Relaxed surfaces of Sc5SbSe5 (C2/m)

Miller indices refer to the conventional cell with roughly a = 12.3 Å, b = 5.6 Å, c = 7.8 Å, beta = 108.2°. A slab's termination, or an adsorbate's site, needn't be the most stable one. Unless it was free, the lattice is the bulk crystal's, which may come from another functional.

A (010) slab (3 Sb, 15 Sc and 15 Se atoms), relaxed in RPBE:
33
Lattice="7.9016 0 0 3.8951 11.8334 0 0 0 20.5236" pbc="T T F"
Sb 0 0 7.08
Se 3.951 0 7.178
Se 3.898 3.899 7.392
Se 7.965 3.871 7.424
Se 7.899 7.935 7.392
Se 3.832 7.963 7.424
Sc 1.948 5.917 7.54
Sc 5.888 2.016 7.647
Sc 5.909 9.817 7.647
Sc 2.023 1.964 7.656
Sc 9.774 9.869 7.656
Sc 0 0 10.262
Se 5.89 1.91 10.262
Se 1.957 1.969 10.262
Sc 4.049 3.95 10.262
Sc 7.783 3.947 10.262
Sb 1.948 5.917 10.262
Se 5.898 5.917 10.262
Sc 4.014 7.887 10.262
Sc 7.748 7.883 10.262
Se 5.906 9.923 10.262
Se 9.84 9.865 10.262
Sc 2.023 1.964 12.868
Sc 5.888 2.016 12.876
Sc 5.909 9.817 12.876
Sc 9.774 9.869 12.868
Sc 1.948 5.917 12.983
Se 3.898 3.899 13.131
Se 7.965 3.871 13.099
Se 7.899 7.935 13.131
Se 3.832 7.963 13.099
Se 3.951 0 13.345
Sb 0 0 13.443

A (010) slab with H added as an adsorbate (1 H, 3 Sb, 15 Sc and 15 Se atoms), relaxed in RPBE with the first 22 atoms held:
34
Lattice="7.9016 0 0 3.8951 11.8334 0 0 0 20.5236" pbc="T T F"
Sb 0 0 5.83
Se 3.951 0 5.928
Se 3.898 3.899 6.142
Se 7.899 7.935 6.142
Se 7.965 3.871 6.174
Se 3.832 7.963 6.174
Sc 1.948 5.917 6.29
Sc 2.023 1.964 6.406
Sc 5.888 2.016 6.397
Sc 5.909 9.817 6.397
Sc 9.774 9.869 6.406
Sc 0 0 9.012
Se 5.89 1.91 9.012
Se 1.957 1.969 9.012
Sc 4.049 3.95 9.012
Sc 7.783 3.947 9.012
Sb 1.948 5.917 9.012
Se 5.898 5.917 9.012
Sc 4.014 7.887 9.012
Sc 7.748 7.883 9.012
Se 5.906 9.923 9.012
Se 9.84 9.865 9.012
Sc 2.022 1.961 11.622
Sc 5.889 1.999 11.631
Sc 5.908 9.834 11.631
Sc 9.774 9.873 11.622
Se 7.944 3.836 11.797
Se 3.917 3.863 11.83
Se 3.852 7.997 11.797
Se 7.88 7.971 11.83
Sc 1.948 5.917 11.977
Se 3.951 0 12.088
Sb 0 0 12.201
H 1.948 5.917 13.8

A (010) slab with H added as an adsorbate (1 H, 3 Sb, 15 Sc and 15 Se atoms), relaxed in RPBE with the first 22 atoms held:
34
Lattice="7.9016 0 0 3.8951 11.8334 0 0 0 20.5236" pbc="T T F"
Sb 0 0 5.83
Se 3.951 0 5.928
Se 3.898 3.899 6.142
Se 7.899 7.935 6.142
Se 7.965 3.871 6.174
Se 3.832 7.963 6.174
Sc 1.948 5.917 6.29
Sc 2.023 1.964 6.406
Sc 5.888 2.016 6.397
Sc 5.909 9.817 6.397
Sc 9.774 9.869 6.406
Sc 0 0 9.012
Se 5.89 1.91 9.012
Se 1.957 1.969 9.012
Sc 4.049 3.95 9.012
Sc 7.783 3.947 9.012
Sb 1.948 5.917 9.012
Se 5.898 5.917 9.012
Sc 4.014 7.887 9.012
Sc 7.748 7.883 9.012
Se 5.906 9.923 9.012
Se 9.84 9.865 9.012
Sc 5.843 1.874 11.611
Sc 5.927 9.773 11.639
Sc 9.801 9.886 11.636
Se 4.124 3.931 11.698
Se 7.678 3.915 11.672
Sc 1.958 2.299 11.834
Se 3.817 7.952 11.822
Sc 1.941 5.587 11.878
Se 7.946 7.927 11.85
Se 7.83 11.822 12.141
Sb 0.083 0.027 12.181
H 1.941 3.978 13.105

A (010) slab with C added as an adsorbate (1 C, 3 Sb, 15 Sc and 15 Se atoms), relaxed in RPBE with the first 22 atoms held:
34
Lattice="7.9016 0 0 3.8951 11.8334 0 0 0 20.5236" pbc="T T F"
Sb 0 0 5.83
Se 3.951 0 5.928
Se 3.898 3.899 6.142
Se 7.899 7.935 6.142
Se 7.965 3.871 6.174
Se 3.832 7.963 6.174
Sc 1.948 5.917 6.29
Sc 2.023 1.964 6.406
Sc 5.888 2.016 6.397
Sc 5.909 9.817 6.397
Sc 9.774 9.869 6.406
Sc 0 0 9.012
Se 5.89 1.91 9.012
Se 1.957 1.969 9.012
Sc 4.049 3.95 9.012
Sc 7.783 3.947 9.012
Sb 1.948 5.917 9.012
Se 5.898 5.917 9.012
Sc 4.014 7.887 9.012
Sc 7.748 7.883 9.012
Se 5.906 9.923 9.012
Se 9.84 9.865 9.012
Sc 6.054 9.93 11.634
Sc 2.448 1.506 11.708
Sc 6.007 2.138 11.72
Sc 1.99 6.003 11.747
Sc 9.377 10.208 11.703
Se 8.077 3.845 11.779
Se 3.907 3.882 11.778
Se 3.733 8.034 11.773
C 7.569 11.492 11.762
Se 7.886 7.929 11.859
Sb 3.906 11.816 12.067
Se 4.433 0.55 13.405

A (010) slab with C added as an adsorbate (1 C, 3 Sb, 15 Sc and 15 Se atoms), relaxed in RPBE with the first 22 atoms held:
34
Lattice="7.9016 0 0 3.8951 11.8334 0 0 0 20.5236" pbc="T T F"
Sb 0 0 5.83
Se 3.951 0 5.928
Se 3.898 3.899 6.142
Se 7.899 7.935 6.142
Se 7.965 3.871 6.174
Se 3.832 7.963 6.174
Sc 1.948 5.917 6.29
Sc 2.023 1.964 6.406
Sc 5.888 2.016 6.397
Sc 5.909 9.817 6.397
Sc 9.774 9.869 6.406
Sc 0 0 9.012
Se 5.89 1.91 9.012
Se 1.957 1.969 9.012
Sc 4.049 3.95 9.012
Sc 7.783 3.947 9.012
Sb 1.948 5.917 9.012
Se 5.898 5.917 9.012
Sc 4.014 7.887 9.012
Sc 7.748 7.883 9.012
Se 5.906 9.923 9.012
Se 9.84 9.865 9.012
Sc 6.077 9.758 11.633
Sc 9.662 9.8 11.623
Se 7.912 4.194 11.655
Sc 2.065 5.848 11.747
Se 3.842 7.961 11.785
Sc 1.786 2.024 11.851
Sc 6.056 1.959 11.873
Se 3.882 3.864 11.875
Se 7.903 7.832 11.873
Se 7.852 11.751 12.16
Sb 3.924 11.495 12.27
C 7.87 1.723 12.855

A (010) slab with C added as an adsorbate (1 C, 3 Sb, 15 Sc and 15 Se atoms), relaxed in RPBE with the first 22 atoms held:
34
Lattice="7.9016 0 0 3.8951 11.8334 0 0 0 20.5236" pbc="T T F"
Sb 0 0 5.83
Se 3.951 0 5.928
Se 3.898 3.899 6.142
Se 7.899 7.935 6.142
Se 7.965 3.871 6.174
Se 3.832 7.963 6.174
Sc 1.948 5.917 6.29
Sc 2.023 1.964 6.406
Sc 5.888 2.016 6.397
Sc 5.909 9.817 6.397
Sc 9.774 9.869 6.406
Sc 0 0 9.012
Se 5.89 1.91 9.012
Se 1.957 1.969 9.012
Sc 4.049 3.95 9.012
Sc 7.783 3.947 9.012
Sb 1.948 5.917 9.012
Se 5.898 5.917 9.012
Sc 4.014 7.887 9.012
Sc 7.748 7.883 9.012
Se 5.906 9.923 9.012
Se 9.84 9.865 9.012
C 3.871 5.895 9.977
Sc 6.041 9.873 11.647
Sc 9.775 9.906 11.645
Sc 2.046 1.976 11.652
Sc 6.033 2.029 11.661
Se 8.052 3.885 11.777
Sc 2.74 5.886 11.751
Se 7.953 7.975 11.809
Se 7.903 11.827 12.095
Sb 0.061 0.015 12.194
Se 3.922 8.227 12.194
Se 3.999 3.636 12.414

A (010) slab with C added as an adsorbate (1 C, 3 Sb, 15 Sc and 15 Se atoms), relaxed in RPBE with the first 22 atoms held:
34
Lattice="7.9016 0 0 3.8951 11.8334 0 0 0 20.5236" pbc="T T F"
Sb 0 0 5.83
Se 3.951 0 5.928
Se 3.898 3.899 6.142
Se 7.899 7.935 6.142
Se 7.965 3.871 6.174
Se 3.832 7.963 6.174
Sc 1.948 5.917 6.29
Sc 2.023 1.964 6.406
Sc 5.888 2.016 6.397
Sc 5.909 9.817 6.397
Sc 9.774 9.869 6.406
Sc 0 0 9.012
Se 5.89 1.91 9.012
Se 1.957 1.969 9.012
Sc 4.049 3.95 9.012
Sc 7.783 3.947 9.012
Sb 1.948 5.917 9.012
Se 5.898 5.917 9.012
Sc 4.014 7.887 9.012
Sc 7.748 7.883 9.012
Se 5.906 9.923 9.012
Se 9.84 9.865 9.012
C 0.007 0.002 11.204
Sc 6.204 1.658 11.64
Sc 5.6 10.178 11.639
Sc 1.78 1.732 11.654
Sc 1.953 5.913 11.733
Sc 10.02 10.1 11.655
Se 3.748 3.764 11.77
Se 7.906 3.806 11.804
Se 3.898 8.03 11.804
Se 8.058 8.071 11.77
Se 3.955 0.001 12.048
Sb 0.004 0.003 13.442

A (010) slab with O added as an adsorbate (1 O, 3 Sb, 15 Sc and 15 Se atoms), relaxed in RPBE with the first 22 atoms held:
34
Lattice="7.9016 0 0 3.8951 11.8334 0 0 0 20.5236" pbc="T T F"
Sb 0 0 5.83
Se 3.951 0 5.928
Se 3.898 3.899 6.142
Se 7.899 7.935 6.142
Se 7.965 3.871 6.174
Se 3.832 7.963 6.174
Sc 1.948 5.917 6.29
Sc 2.023 1.964 6.406
Sc 5.888 2.016 6.397
Sc 5.909 9.817 6.397
Sc 9.774 9.869 6.406
Sc 0 0 9.012
Se 5.89 1.91 9.012
Se 1.957 1.969 9.012
Sc 4.049 3.95 9.012
Sc 7.783 3.947 9.012
Sb 1.948 5.917 9.012
Se 5.898 5.917 9.012
Sc 4.014 7.887 9.012
Sc 7.748 7.883 9.012
Se 5.906 9.923 9.012
Se 9.84 9.865 9.012
O 4.154 3.859 10.993
Sc 5.754 9.846 11.625
Sc 9.652 9.771 11.612
Sc 1.821 1.83 11.839
Se 8.157 3.995 11.762
Se 3.75 7.866 11.838
Se 7.698 8.053 11.796
Sc 5.193 2.366 11.929
Sc 2.849 5.069 11.896
Se 7.716 11.821 11.948
Sb 7.608 0.065 12.154
Se 3.395 3.191 13.746

A (010) slab with O added as an adsorbate (1 O, 3 Sb, 15 Sc and 15 Se atoms), relaxed in RPBE with the first 22 atoms held:
34
Lattice="7.9016 0 0 3.8951 11.8334 0 0 0 20.5236" pbc="T T F"
Sb 0 0 5.83
Se 3.951 0 5.928
Se 3.898 3.899 6.142
Se 7.899 7.935 6.142
Se 7.965 3.871 6.174
Se 3.832 7.963 6.174
Sc 1.948 5.917 6.29
Sc 2.023 1.964 6.406
Sc 5.888 2.016 6.397
Sc 5.909 9.817 6.397
Sc 9.774 9.869 6.406
Sc 0 0 9.012
Se 5.89 1.91 9.012
Se 1.957 1.969 9.012
Sc 4.049 3.95 9.012
Sc 7.783 3.947 9.012
Sb 1.948 5.917 9.012
Se 5.898 5.917 9.012
Sc 4.014 7.887 9.012
Sc 7.748 7.883 9.012
Se 5.906 9.923 9.012
Se 9.84 9.865 9.012
Se 4.241 7.851 11.646
Sc 5.997 10.013 11.621
Sc 1.941 1.919 11.68
Sc 5.831 2 11.659
Se 7.788 7.978 11.677
Se 3.836 3.878 11.85
Se 7.931 3.853 11.839
Sc 2 6.041 12.128
Sb 11.651 11.725 12.191
Se 3.863 0.122 12.288
Sc 10.03 9.054 12.652
O 9.972 7.359 13.536

A (010) slab with O added as an adsorbate (1 O, 3 Sb, 15 Sc and 15 Se atoms), relaxed in RPBE with the first 22 atoms held:
34
Lattice="7.9016 0 0 3.8951 11.8334 0 0 0 20.5236" pbc="T T F"
Sb 0 0 5.83
Se 3.951 0 5.928
Se 3.898 3.899 6.142
Se 7.899 7.935 6.142
Se 7.965 3.871 6.174
Se 3.832 7.963 6.174
Sc 1.948 5.917 6.29
Sc 2.023 1.964 6.406
Sc 5.888 2.016 6.397
Sc 5.909 9.817 6.397
Sc 9.774 9.869 6.406
Sc 0 0 9.012
Se 5.89 1.91 9.012
Se 1.957 1.969 9.012
Sc 4.049 3.95 9.012
Sc 7.783 3.947 9.012
Sb 1.948 5.917 9.012
Se 5.898 5.917 9.012
Sc 4.014 7.887 9.012
Sc 7.748 7.883 9.012
Se 5.906 9.923 9.012
Se 9.84 9.865 9.012
O 4.054 7.723 10.997
Sc 2.042 2.124 11.634
Sc 5.941 2.143 11.659
Se 7.954 3.884 11.786
Se 3.906 4.107 11.841
Sc 2.575 6.654 11.818
Se 7.778 8.096 11.792
Sc 9.474 10.207 11.856
Sc 5.042 9.059 12.029
Sb 3.998 11.811 12.035
Se 4.048 0.399 12.431
Se 3.008 8.543 13.672

A (010) slab (3 Sb, 15 Sc and 15 Se atoms), relaxed in RPBE with the first 22 atoms held:
33
Lattice="7.9016 0 0 3.8951 11.8334 0 0 0 20.5236" pbc="T T F"
Sb 0 0 5.83
Se 3.951 0 5.928
Se 3.898 3.899 6.142
Se 7.899 7.935 6.142
Se 7.965 3.871 6.174
Se 3.832 7.963 6.174
Sc 1.948 5.917 6.29
Sc 2.023 1.964 6.406
Sc 5.888 2.016 6.397
Sc 5.909 9.817 6.397
Sc 9.774 9.869 6.406
Sc 0 0 9.012
Se 5.89 1.91 9.012
Se 1.957 1.969 9.012
Sc 4.049 3.95 9.012
Sc 7.783 3.947 9.012
Sb 1.948 5.917 9.012
Se 5.898 5.917 9.012
Sc 4.014 7.887 9.012
Sc 7.748 7.883 9.012
Se 5.906 9.923 9.012
Se 9.84 9.865 9.012
Sc 2.02 1.966 11.618
Sc 5.885 2.016 11.626
Sc 5.908 9.822 11.626
Sc 9.773 9.871 11.617
Sc 9.847 5.92 11.733
Se 7.963 3.874 11.848
Se 3.896 3.9 11.879
Se 7.897 7.938 11.881
Se 3.829 7.965 11.85
Se 3.949 0.003 12.092
Sb 7.9 0.002 12.191

A (010) slab with CO added as an adsorbate (1 C, 1 O, 3 Sb, 15 Sc and 15 Se atoms), relaxed in RPBE with the first 22 atoms held:
35
Lattice="7.9016 0 0 3.8951 11.8334 0 0 0 20.5236" pbc="T T F"
Sb 0 0 5.83
Se 3.951 0 5.928
Se 3.898 3.899 6.142
Se 7.899 7.935 6.142
Se 7.965 3.871 6.174
Se 3.832 7.963 6.174
Sc 1.948 5.917 6.29
Sc 2.023 1.964 6.406
Sc 5.888 2.016 6.397
Sc 5.909 9.817 6.397
Sc 9.774 9.869 6.406
Sc 0 0 9.012
Se 5.89 1.91 9.012
Se 1.957 1.969 9.012
Sc 4.049 3.95 9.012
Sc 7.783 3.947 9.012
Sb 1.948 5.917 9.012
Se 5.898 5.917 9.012
Sc 4.014 7.887 9.012
Sc 7.748 7.883 9.012
Se 5.906 9.923 9.012
Se 9.84 9.865 9.012
Sc 2.025 1.957 11.618
Sc 5.888 2.012 11.626
Sc 5.908 9.822 11.626
Sc 9.772 9.877 11.618
Se 7.948 3.843 11.829
Sc 1.947 5.917 11.803
Se 3.849 7.991 11.829
Se 3.913 3.873 11.858
Se 7.883 7.96 11.857
Se 3.951 0 12.102
Sb 0 0 12.195
C 9.843 5.933 14.13
O 9.837 5.948 15.279

A (010) slab (4 Sb, 20 Sc and 20 Se atoms), relaxed in r2SCAN:
44
Lattice="7.8005 0 0 3.8501 11.6868 0 0 0 23.2178" pbc="T T F"
Sb 1.925 5.843 7.035
Se 5.825 5.843 7.267
Se 1.867 2.017 7.428
Se 5.879 1.993 7.402
Se 5.772 9.694 7.402
Se 9.784 9.67 7.428
Sc 0 0 7.607
Sc 3.924 3.86 7.663
Sc 7.726 3.908 7.707
Sc 3.925 7.779 7.707
Sc 7.727 7.827 7.663
Sc 1.925 5.843 10.077
Se 3.9 0 10.188
Sc 2.041 1.93 10.165
Sc 5.749 1.96 10.192
Sc 5.901 9.727 10.192
Sc 9.61 9.757 10.165
Sb 0 0 10.321
Se 3.905 3.932 10.256
Se 7.801 3.868 10.296
Se 3.849 7.819 10.296
Se 7.746 7.754 10.256
Se 1.924 1.975 12.922
Sb 1.925 5.843 12.897
Se 9.726 9.711 12.922
Se 5.821 1.911 12.962
Sc 3.976 3.884 13.025
Se 5.825 5.843 13.03
Sc 7.674 7.803 13.025
Se 5.83 9.776 12.962
Sc 0 0 13.14
Sc 7.685 3.913 13.053
Sc 3.966 7.773 13.053
Sc 2 1.936 15.511
Sc 9.651 9.751 15.511
Sc 5.802 1.984 15.555
Sc 1.925 5.843 15.611
Sc 5.849 9.703 15.555
Se 7.859 3.827 15.79
Se 3.847 3.851 15.815
Se 7.804 7.836 15.815
Se 3.792 7.86 15.79
Se 3.9 0 15.951
Sb 0 0 16.183

A (010) slab with SbSc3Se5 beyond the crystal's formula (8 Sb, 38 Sc and 40 Se atoms), relaxed in r2SCAN:
86
Lattice="12.3046 0 0 -4.8815 14.8177 0 0 0 23.2178" pbc="T T F"
Sb 3.712 7.409 7.049
Sb 6.152 0 7.153
Se 4.908 3.679 7.257
Se 2.515 11.139 7.257
Se 1.289 2.429 7.432
Se 8.473 4.842 7.433
Se 0.205 6.213 7.44
Se 7.218 8.605 7.44
Se -1.05 9.975 7.433
Se 6.134 12.388 7.432
Se 9.798 1.125 7.458
Se -2.375 13.693 7.458
Sc 0 0 7.612
Sc 2.464 4.894 7.644
Sc 4.96 9.924 7.644
Sc 3.683 1.298 7.735
Sc 7.373 2.527 7.692
Sc 6.221 6.149 7.658
Sc 1.203 8.668 7.658
Sc 0.051 12.291 7.692
Sc 3.74 13.519 7.735
Sb -2.441 7.409 10.015
Sc 8.653 4.878 10.115
Sc 0.016 6.085 10.068
Sc 3.712 7.409 10.077
Sc 7.407 8.733 10.068
Sc -1.23 9.939 10.115
Sc 9.826 1.324 10.188
Sc 1.201 2.564 10.203
Se 11.079 3.698 10.176
Se -3.656 11.119 10.176
Sc 6.222 12.254 10.203
Sc -2.403 13.494 10.188
Sb 0 0 10.331
Sc 6.152 0 10.255
Se 3.678 1.205 10.34
Se 7.354 2.468 10.308
Se 2.511 4.928 10.258
Se 6.181 6.21 10.268
Se 1.242 8.608 10.268
Se 4.912 9.89 10.258
Se 0.069 12.35 10.308
Se 3.745 13.612 10.34
Se 9.835 1.199 12.95
Se 8.662 4.941 12.91
Se 0.034 6.203 12.878
Sb 3.712 7.409 12.887
Se 7.389 8.614 12.878
Se -1.239 9.877 12.91
Se -2.412 13.618 12.95
Se 1.201 2.481 12.96
Se 4.937 3.71 13.042
Sc 2.51 4.845 13.014
Sc 6.19 6.085 13.03
Sc -2.441 7.409 12.963
Sc 1.233 8.733 13.03
Sc 4.913 9.973 13.014
Se 2.486 11.107 13.042
Se 6.222 12.337 12.96
Sc 0 0 13.141
Sc 7.363 2.53 13.103
Sc 0.06 12.287 13.103
Sb 6.152 0 13.202
Sc 3.696 1.324 13.15
Sc 3.727 13.494 13.15
Sc 8.644 4.882 15.526
Sc 0.029 6.111 15.483
Sc 7.395 8.707 15.483
Sc -1.22 9.935 15.526
Sc 9.796 1.259 15.56
Sc 1.248 2.515 15.574
Sc 3.712 7.409 15.606
Sc 6.175 12.303 15.574
Sc -2.373 13.558 15.56
Se 3.506 1.196 15.778
Se 7.543 2.567 15.785
Se 2.422 4.979 15.786
Se 6.219 6.284 15.76
Se 1.205 8.534 15.76
Se 5.001 9.838 15.786
Se -0.12 12.251 15.785
Se 3.917 13.622 15.778
Se -1.197 3.73 15.961
Se 8.62 11.087 15.961
Sb -2.441 7.409 16.064
Sb 0 0 16.169

A (010) slab with SbSc3Se5 beyond the crystal's formula (8 Sb, 38 Sc and 40 Se atoms), relaxed in r2SCAN:
86
Lattice="12.3046 0 0 -4.8815 14.8177 0 0 0 23.2178" pbc="T T F"
Sb 6.2 0.042 7.134
Sb 3.682 7.419 7.069
Se 4.726 3.791 7.166
Se 2.486 11.107 7.246
Se 9.954 1.008 7.397
Se 1.269 2.414 7.435
Se 0.01 6.308 7.427
Se 7.297 8.551 7.446
Se -1.164 9.888 7.408
Se 6.157 12.302 7.416
Se -2.335 13.687 7.435
Se 8.577 5.092 7.455
Sc 2.399 4.874 7.614
Sc 9.791 7.426 7.592
Sc 0.043 12.337 7.647
Sc -4.855 14.755 7.58
Sc 3.744 1.355 7.668
Sc 6.159 6.028 7.684
Sc 1.211 8.719 7.689
Sc 4.945 9.927 7.655
Sc 3.763 13.533 7.659
Sc 6.202 0.066 10.045
Sc 9.809 1.349 10.021
Sc 8.622 4.822 10.144
Sc 3.685 7.413 10.073
Sc 1.217 2.552 10.187
Se -1.219 3.705 10.166
Se 2.479 4.941 10.243
Sc 0.004 6.09 10.16
Sc 7.364 8.739 10.173
Sc -1.23 9.986 10.186
Se -3.66 11.116 10.198
Sc 6.215 12.244 10.192
Sc -2.386 13.489 10.161
Se 3.687 1.214 10.286
Se 7.411 2.471 10.285
Se 6.155 6.215 10.299
Sb 9.84 7.42 10.333
Se 1.217 8.622 10.292
Se 4.887 9.892 10.256
Se 0.087 12.356 10.258
Se 3.774 13.617 10.273
Sb -4.881 14.813 10.319
Se 9.862 1.194 12.919
Se 8.606 4.938 12.933
Se 0.024 6.194 12.932
Sb 3.711 7.414 12.899
Se 7.361 8.61 12.945
Se -2.387 13.605 12.926
Sb 1.295 14.806 12.885
Se 1.233 2.468 12.975
Sc 2.495 4.857 13.03
Se -1.257 9.871 12.96
Sc 4.919 9.982 13.026
Se 2.49 11.111 13.02
Sc 0.06 12.241 13.031
Se 6.247 12.334 12.961
Sc 3.771 13.487 13.045
Sc 3.708 1.319 13.058
Sc 7.395 2.587 13.074
Se 4.93 3.704 13.052
Sc 1.216 8.738 13.057
Sc -4.855 14.813 13.145
Sc 6.207 6.06 13.197
Sc 9.814 7.343 13.173
Sc 9.857 1.381 15.534
Sc -2.381 13.507 15.528
Sc 1.312 2.535 15.604
Sc -0.032 6.053 15.55
Sc 3.685 7.472 15.638
Sc 7.372 8.694 15.559
Sc -1.212 9.89 15.571
Sc 6.19 12.3 15.562
Sc 1.344 14.8 15.625
Se 3.701 1.101 15.791
Se 7.439 2.317 15.762
Se 2.443 4.994 15.783
Se 6.062 6.401 15.821
Se 1.165 8.539 15.783
Se 4.978 9.924 15.802
Se -0.006 12.339 15.81
Se 3.838 13.675 15.772
Se -3.656 11.119 15.972
Se -1.015 3.618 16.051
Sb 9.816 7.367 16.084
Sb -4.852 14.807 16.148

A (010) slab with SbSc3Se5 beyond the crystal's formula (4 Sb, 18 Sc and 20 Se atoms), relaxed in r2SCAN:
42
Lattice="7.8005 0 0 3.8501 11.6868 0 0 0 23.2178" pbc="T T F"
Sb 1.925 5.843 7.164
Se 5.825 5.843 7.188
Se 5.826 2.103 7.482
Se 1.951 2.163 7.481
Se 9.699 9.524 7.481
Se 5.825 9.584 7.482
Sc 3.949 3.896 7.659
Sc 7.728 3.87 7.679
Sc 3.923 7.817 7.679
Sc 7.702 7.79 7.659
Sb 0 0 10.073
Sc 2.022 1.934 10.083
Sc 5.765 1.925 10.118
Sc 5.886 9.762 10.118
Sc 9.628 9.753 10.083
Se 3.9 0 10.188
Sc 1.925 5.843 10.229
Se 3.894 3.925 10.306
Se 7.816 3.876 10.309
Se 3.835 7.811 10.309
Se 7.756 7.762 10.306
Se 5.831 1.918 12.912
Se 1.91 1.968 12.909
Se 9.741 9.719 12.909
Se 5.819 9.769 12.912
Sc 0 0 12.989
Se 5.825 5.843 13.029
Sc 3.961 3.919 13.1
Sc 7.703 3.91 13.134
Sb 1.925 5.843 13.145
Sc 3.947 7.777 13.134
Sc 7.69 7.768 13.1
Sc 1.998 1.973 15.538
Sc 9.653 9.713 15.538
Sc 5.777 1.947 15.559
Sc 5.874 9.74 15.559
Se 3.9 3.74 15.736
Se 7.774 3.681 15.736
Se 7.751 7.947 15.736
Se 3.876 8.006 15.736
Se 3.9 0 16.03
Sb 0 0 16.054

A (010) slab with Sb2Sc4Se4 beyond the crystal's formula (10 Sb, 44 Sc and 44 Se atoms), relaxed in r2SCAN:
98
Lattice="7.8005 0 0 -0.1004 23.3736 0 0 0 28.763" pbc="T T F"
Sb 1.934 5.794 7.172
Se 5.807 9.273 7.395
Se 1.839 9.819 7.544
Sc 0.169 7.91 7.727
Sc 3.598 7.984 7.724
Sb -0.097 23.313 9.791
Sc 1.931 5.647 10.004
Sb 3.859 11.8 9.958
Se 3.797 23.313 10.024
Sc 5.843 9.755 10.111
Se 0.016 3.722 10.197
Se 3.886 3.75 10.18
Se 7.723 11.792 10.153
Se 3.895 15.557 10.243
Se 7.708 15.598 10.215
Se 3.848 19.492 10.183
Se 7.647 19.52 10.209
Se -0.018 7.798 10.315
Se 3.793 7.844 10.306
Sc 1.816 9.875 10.252
Sc 2.002 1.868 10.442
Sc 5.801 1.9 10.419
Sc 5.771 17.53 10.397
Sc 1.9 21.348 10.426
Sc 1.834 13.73 10.485
Sc 5.861 13.698 10.527
Sc 5.699 21.4 10.47
Sc -0.099 23.348 12.838
Sc 3.971 3.865 12.943
Sc 7.688 3.892 12.908
Sb 1.923 5.833 12.917
Se 5.817 9.766 12.939
Sc 0.014 19.462 12.948
Se 1.923 1.948 13.032
Se 5.823 1.885 13.01
Se 5.825 5.838 12.963
Sc 3.958 7.778 13.036
Se 1.933 9.709 12.997
Sc 3.851 11.683 12.959
Sc 0.03 15.592 13.003
Sc 3.737 15.616 12.983
Se 1.876 17.542 12.993
Sc 3.726 19.489 12.974
Se 1.883 21.454 13.019
Sc 7.683 7.805 13.06
Se 1.878 13.616 13.077
Se 5.766 13.682 13.118
Sb 5.776 17.54 13.112
Se 5.772 21.39 13.06
Se 0.009 3.848 15.645
Se 3.897 3.915 15.686
Sc 5.893 9.725 15.703
Sc 1.817 9.752 15.727
Se 3.853 15.582 15.731
Se 3.791 19.45 15.744
Se 7.703 19.514 15.703
Sb 7.699 23.364 15.651
Sc 2.039 1.914 15.78
Sc 5.745 1.939 15.76
Sc 1.924 5.847 15.804
Se 3.842 7.821 15.766
Se 7.759 7.764 15.824
Se -0.05 11.692 15.8
Sb 3.852 11.697 15.846
Sc 1.804 13.665 15.82
Se -0.048 15.645 15.752
Sc 1.949 21.415 15.789
Sc 5.66 21.442 15.815
Se 3.799 23.362 15.77
Sc 5.888 13.638 15.855
Sc 5.774 17.556 15.925
Sc 7.715 3.832 18.236
Sc 3.941 3.8 18.278
Sc -0.026 15.63 18.344
Sc 3.773 15.662 18.321
Sc -0.024 19.504 18.293
Sc 3.775 19.555 18.337
Sc 0.004 0 18.366
Se 5.793 9.732 18.448
Se 5.868 1.932 18.548
Se 1.88 1.973 18.52
Sc 3.959 7.655 18.511
Se 1.982 9.686 18.457
Se 5.852 5.738 18.609
Se 1.889 13.78 18.583
Se 5.759 13.808 18.566
Se 1.827 21.412 18.58
Se 5.829 21.384 18.554
Sc 7.733 7.775 18.652
Se 1.878 17.591 18.739
Sb 1.916 5.731 18.805
Sc 3.844 11.883 18.759
Sb 5.772 17.591 18.972
Sc 2.178 9.546 21.039
Sc 5.606 9.62 21.036
Se 3.936 7.711 21.219
Se -0.032 8.257 21.368
Sb 3.841 11.736 21.591

A (201) slab (6 Sb, 30 Sc and 30 Se atoms), relaxed in r2SCAN:
66
Lattice="11.0904 0 0 -2.7726 11.346 0 0 0 26.9522" pbc="T T F"
Se 8.318 3.645 7.488
Se 0.121 6.104 8.085
Se 5.424 6.101 8.094
Sc 8.318 5.986 8.327
Sc 2.771 6.387 8.489
Se 8.319 8.687 8.556
Se 2.771 8.867 8.636
Sc -0.057 8.592 9.044
Sb 8.32 0.034 9.103
Sb 2.772 0.074 9.064
Sc 5.605 8.584 9.058
Sc 8.321 11.226 9.663
Sc 2.771 11.336 9.714
Sc 8.33 2.762 9.872
Se 0.046 2.632 10.12
Se 5.499 2.674 10.143
Sc 2.763 2.542 10.37
Sc 0.011 5.367 10.733
Sc 5.533 5.378 10.748
Se 2.771 5.259 10.802
Se 8.319 5.352 10.835
Se -0.02 7.987 11.517
Se 5.564 7.996 11.536
Sc -0.007 10.623 12.1
Sc 5.55 10.654 12.102
Se 2.776 10.612 12.199
Se 8.314 10.59 12.189
Se 8.319 2.006 12.635
Sc -0.032 1.9 12.811
Sc 5.577 1.907 12.843
Se 2.771 1.93 12.899
Sb -0.002 4.652 13.47
Sc 2.773 4.66 13.476
Sb 5.547 4.667 13.482
Sc 8.318 4.66 13.476
Sc -0.032 7.412 14.109
Se 2.774 7.39 14.053
Sc 5.577 7.419 14.141
Se 8.316 7.313 14.317
Se -0.003 10.053 14.753
Se 5.549 10.075 14.763
Sc 2.779 10.042 14.852
Sc 8.313 10.011 14.85
Se -0.019 1.323 15.416
Se 5.566 1.332 15.435
Se 8.317 3.967 16.117
Sc 0.012 3.941 16.204
Sc 5.535 3.952 16.219
Se 2.775 4.06 16.151
Sc 2.782 6.777 16.582
Se 0.046 6.645 16.809
Se 5.499 6.687 16.832
Sc 8.306 6.557 17.081
Sc 0.002 9.329 17.238
Sc 5.542 9.439 17.289
Sb 8.316 9.285 17.849
Sc -0.06 0.735 17.894
Sc 5.602 0.727 17.908
Sb 2.773 9.245 17.888
Se 2.774 0.452 18.316
Se 8.316 0.632 18.397
Sc 2.774 2.932 18.464
Sc 8.318 3.333 18.626
Se 0.121 3.219 18.858
Se 5.425 3.215 18.868
Se 8.318 5.675 19.465
